Relaxed structures: R-3m RbDyO2(10-14) on R-3c Al2O3(11-23)

3 cells of RbDyO2(10-14) on 2 of Al2O3(11-23), with [12-3-1] along [3-2-1-1]; the film is strained by +4.2% and −1.8% in the plane and −0.3% along its normal. The learned potential PET-MAD placed the film on the substrate, for up to three pairs of terminations. DFT then relaxed up to 6 Å on each side of the interface, with the rest of the substrate held and the rest of the film rigid, and the same atoms of each slab alone.

The interface (64 Al, 24 Dy, 144 O and 24 Rb atoms), relaxed in r2SCAN+rVV10:
256
Lattice="-2.9097 7.9246 0 -10.229 0 0 0 0 50.4" pbc="T T F"
Al -5.813 0.337 7.311
Al -0.699 0.337 7.311
O -7.489 0.616 7.321
O -2.375 0.616 7.321
O -6.798 3.357 7.48
O -1.683 3.357 7.48
O -11.247 5.739 7.505
O -6.132 5.739 7.505
O -9.153 3.881 7.592
O -4.039 3.881 7.592
Al -7.748 4.957 7.665
Al -2.634 4.957 7.665
O -8.63 6.601 7.738
O -3.515 6.601 7.738
O -9.819 1.463 7.818
O -4.705 1.463 7.818
Al -8.183 2.3 7.805
Al -3.068 2.3 7.805
Al -10.634 4.222 8.496
Al -5.519 4.222 8.496
Al -10.568 6.993 8.519
Al -5.453 6.993 8.519
O -7.453 4.918 9.489
O -2.339 4.918 9.489
O -8.221 2.165 9.647
O -3.106 2.165 9.647
O -11.852 7.645 9.627
O -6.737 7.645 9.627
Al -9.975 1.388 9.679
Al -4.86 1.388 9.679
O -6.328 0.231 9.752
O -1.214 0.231 9.752
O -9.946 5.72 9.793
O -4.831 5.72 9.793
Al -8.204 6.515 9.872
Al -3.09 6.515 9.872
O -10.776 3.009 9.966
O -5.661 3.009 9.966
Al -7.439 3.528 10.634
Al -2.324 3.528 10.634
Al -7.76 0.737 10.863
Al -2.645 0.737 10.863
O -9.59 1.24 11.527
O -4.476 1.24 11.527
O -8.905 4.016 11.685
O -3.791 4.016 11.685
Al -10.02 5.634 11.686
Al -4.905 5.634 11.686
O -8.23 6.443 11.685
O -3.115 6.443 11.685
O -7.023 2.07 11.919
O -1.909 2.07 11.919
Al -10.348 2.879 11.919
Al -5.233 2.879 11.919
O -11.462 4.497 11.919
O -6.348 4.497 11.919
O -10.787 7.27 12.088
O -5.673 7.27 12.088
Al -12.577 7.768 12.726
Al -7.463 7.768 12.726
Al -7.79 5.013 12.959
Al -2.676 5.013 12.959
O -9.58 5.512 13.597
O -4.466 5.512 13.597
O -5.995 0.361 13.766
O -0.881 0.361 13.766
Al -7.11 1.978 13.767
Al -1.996 1.978 13.767
O -10.435 2.788 13.766
O -5.32 2.788 13.766
O -8.553 0.841 14
O -3.438 0.841 14
O -12.138 6.339 14
O -7.023 6.339 14
Al -10.348 7.148 13.999
Al -5.233 7.148 13.999
O -7.878 3.615 14.169
O -2.763 3.615 14.169
Al -9.668 4.113 14.807
Al -4.553 4.113 14.807
Al -9.995 1.358 15.04
Al -4.881 1.358 15.04
O -6.671 1.856 15.678
O -1.556 1.856 15.678
O -11.11 4.63 15.846
O -5.995 4.63 15.846
Al -12.225 6.247 15.847
Al -7.11 6.247 15.847
O -10.435 7.057 15.846
O -5.32 7.057 15.846
O -9.228 2.683 16.081
O -4.114 2.683 16.081
Al -7.438 3.492 16.08
Al -2.323 3.492 16.08
O -8.553 5.11 16.081
O -3.438 5.11 16.081
O -12.992 7.884 16.25
O -7.878 7.884 16.25
Al -6.758 0.457 16.888
Al -1.643 0.457 16.888
Al -9.995 5.627 17.12
Al -4.881 5.627 17.12
O -11.785 6.125 17.758
O -6.671 6.125 17.758
O -8.2 0.974 17.927
O -3.086 0.974 17.927
Al -9.315 2.592 17.928
Al -4.201 2.592 17.928
O -7.525 3.401 17.927
O -2.411 3.401 17.927
O -9.201 6.937 18.128
O -4.096 6.939 18.141
O -10.754 1.456 18.162
O -5.639 1.461 18.152
Al -12.541 7.776 18.173
Al -7.422 7.78 18.164
O -10.078 4.221 18.335
O -4.954 4.227 18.337
Al -11.863 4.71 18.988
Al -6.756 4.718 18.968
Al -7.1 1.957 19.192
Al -1.968 1.986 19.229
O -8.882 2.452 19.895
O -3.769 2.455 19.916
Al -9.258 6.815 19.929
Al -4.166 6.841 19.945
O -8.195 5.228 20.043
O -12.655 7.691 20.049
O -7.511 7.674 20.022
O -3.082 5.258 20.061
O -6.286 3.275 20.238
O -10.722 5.731 20.217
O -5.601 5.707 20.236
O -7.097 0.518 20.27
O -2.017 0.54 20.319
O -1.208 3.288 20.283
Al -9.703 4.061 20.283
Al -4.521 4.092 20.258
Al -3.948 1.125 21.237
Al -9.086 1.174 21.255
Al -12.095 6.316 21.266
Al -6.99 6.284 21.275
Al -6.827 0.464 22.016
O -8.824 6.784 21.991
Al -1.726 0.463 22.072
Al -6.362 3.166 22.057
O -9.809 4.035 22.139
O -3.743 6.779 22.085
O -4.685 4.025 22.191
O -10.513 1.508 22.291
O -5.377 1.511 22.3
O -7.743 2.032 22.289
O -6.236 7.549 22.268
O -11.344 7.583 22.276
O -2.697 2.017 22.434
Al -1.203 3.164 22.444
O -7.155 4.795 22.493
O -1.979 4.937 22.516
Al -8.822 5.243 22.859
Al -3.67 5.23 22.929
O -1.32 3.202 24.392
Dy -3.645 2.504 24.547
O -9.127 5.624 24.536
Rb -8.728 2.539 24.615
O -3.562 5.25 24.708
Dy -11.386 5.476 24.741
Rb -0.731 0.188 24.82
Rb -6.245 5.61 24.853
Dy -5.924 0.166 24.981
O -3.745 0.459 25.034
O -5.883 2.392 25.09
O -11.079 7.687 25.203
O -3.614 2.918 26.955
O -11.486 5.387 26.971
O -6.02 0.15 27.139
Rb -11.053 2.535 27.197
Dy -5.871 2.543 27.318
Rb -8.583 5.043 27.288
Dy -3.492 5.128 27.326
Dy -11.246 7.795 27.368
Rb -6.098 7.843 27.485
O -8.177 2.17 27.612
O -5.753 4.836 27.616
O -3.294 7.455 27.601
O -5.927 2.53 29.628
O -3.487 5.172 29.628
O -11.277 7.813 29.628
Dy -8.215 2.228 29.884
Rb -3.103 2.225 29.885
Rb -10.892 4.867 29.885
Dy -5.775 4.87 29.884
Rb -8.452 7.508 29.885
Dy -3.336 7.511 29.884
O -10.503 1.922 30.142
O -8.063 4.564 30.142
O -5.623 7.205 30.142
O -8.256 2.305 32.175
O -5.816 4.946 32.175
O -3.376 7.588 32.175
Dy -10.544 2.003 32.431
Rb -5.432 2 32.432
Dy -8.104 4.644 32.431
Rb -2.992 4.641 32.432
Rb -10.781 7.283 32.432
Dy -5.665 7.286 32.431
O -2.603 1.697 32.689
O -10.392 4.338 32.689
O -7.952 6.98 32.689
O -10.585 2.079 34.722
O -8.145 4.721 34.722
O -5.705 7.362 34.722
Rb -7.761 1.774 34.979
Dy -2.644 1.777 34.978
Dy -10.433 4.419 34.978
Rb -5.321 4.416 34.979
Dy -7.994 7.06 34.978
Rb -2.881 7.057 34.979
O -4.932 1.471 35.236
O -2.492 4.113 35.236
O -10.281 6.754 35.236
O -2.685 1.854 37.269
O -10.474 4.495 37.269
O -8.034 7.137 37.269
Rb -10.089 1.549 37.526
Dy -4.973 1.552 37.525
Rb -7.65 4.19 37.526
Dy -2.533 4.193 37.525
Dy -10.322 6.835 37.525
Rb -5.21 6.832 37.526
O -7.261 1.246 37.783
O -4.821 3.887 37.783
O -12.61 6.529 37.783
O -5.013 1.595 39.812
O -2.573 4.236 39.812
O -10.362 6.878 39.812
Dy -7.266 1.254 40.102
Rb -2.23 1.336 40.106
Dy -4.826 3.895 40.102
Rb -10.019 3.977 40.106
Dy -12.615 6.537 40.102
Rb -7.58 6.619 40.106
O -9.589 0.971 40.323
O -7.15 3.613 40.323
O -4.71 6.254 40.323
O -7.358 1.342 42.361
O -4.918 3.983 42.361
O -2.478 6.625 42.361
Dy -9.707 1.094 42.479
Dy -7.267 3.736 42.479
Dy -4.828 6.377 42.479
O -1.685 0.688 42.743
O -9.474 3.33 42.743
O -7.034 5.971 42.743
Rb -4.554 1.093 43.032
Rb -2.115 3.735 43.032
Rb -9.904 6.376 43.032

The strained slab of R-3m RbDyO2(10-14) alone (24 Dy, 48 O and 24 Rb atoms), relaxed in r2SCAN+rVV10:
96
Lattice="-2.9097 7.9246 0 -10.229 0 0 0 0 32" pbc="T T F"
Rb -0.849 0.023 6.759
Rb -8.638 2.665 6.757
Rb -6.198 5.307 6.754
O -3.719 0.443 7
O -1.279 3.084 7
O -9.068 5.726 7
Dy -5.926 0.037 7.257
Dy -3.486 2.678 7.257
Dy -11.276 5.32 7.257
O -5.825 2.418 7.36
O -3.385 5.06 7.36
O -11.174 7.701 7.36
O -6.041 0.153 9.397
O -3.601 2.795 9.397
O -11.39 5.436 9.398
Rb -10.97 2.434 9.634
Dy -5.925 2.516 9.623
Rb -8.53 5.076 9.634
Dy -3.485 5.157 9.624
Rb -6.091 7.717 9.634
Dy -11.274 7.799 9.624
O -8.177 2.17 9.886
O -5.737 4.811 9.886
O -3.297 7.453 9.886
O -5.931 2.522 11.926
O -3.491 5.163 11.926
O -11.28 7.805 11.926
Dy -8.219 2.22 12.182
Rb -3.107 2.217 12.183
Rb -10.896 4.858 12.183
Dy -5.779 4.862 12.182
Rb -8.456 7.5 12.183
Dy -3.34 7.503 12.182
O -10.507 1.914 12.44
O -8.067 4.556 12.44
O -5.627 7.197 12.44
O -8.26 2.296 14.473
O -5.82 4.938 14.473
O -3.38 7.58 14.473
Dy -10.548 1.995 14.729
Rb -5.436 1.991 14.73
Dy -8.108 4.636 14.729
Rb -2.996 4.633 14.73
Rb -10.785 7.274 14.73
Dy -5.669 7.278 14.729
O -2.607 1.688 14.987
O -10.396 4.33 14.987
O -7.956 6.972 14.987
O -10.589 2.071 17.02
O -8.149 4.713 17.02
O -5.709 7.354 17.02
Rb -7.765 1.766 17.277
Dy -2.648 1.769 17.276
Dy -10.437 4.411 17.276
Rb -5.325 4.407 17.277
Rb -2.885 7.049 17.277
Dy -7.998 7.052 17.276
O -4.936 1.463 17.534
O -2.496 4.105 17.534
O -10.285 6.746 17.534
O -2.689 1.845 19.567
O -10.478 4.487 19.567
O -8.038 7.129 19.567
Rb -10.094 1.54 19.824
Dy -4.977 1.544 19.823
Rb -7.654 4.182 19.824
Dy -2.537 4.185 19.823
Dy -10.326 6.827 19.823
Rb -5.214 6.823 19.824
O -7.265 1.238 20.081
O -4.825 3.879 20.081
O -12.614 6.521 20.081
O -5.016 1.587 22.11
O -2.577 4.228 22.11
O -10.366 6.87 22.11
Dy -7.27 1.246 22.399
Rb -2.234 1.327 22.404
Dy -4.83 3.887 22.399
Rb -10.023 3.969 22.404
Dy -12.62 6.529 22.399
Rb -7.583 6.611 22.404
O -9.594 0.963 22.621
O -7.154 3.604 22.621
O -4.714 6.246 22.621
O -7.362 1.333 24.659
O -4.922 3.975 24.659
O -2.482 6.616 24.659
Dy -9.711 1.086 24.777
Dy -7.271 3.727 24.777
Dy -4.832 6.369 24.777
O -1.689 0.68 25.041
O -9.478 3.321 25.041
O -7.038 5.963 25.041
Rb -4.558 1.085 25.33
Rb -2.119 3.727 25.33
Rb -9.908 6.368 25.33
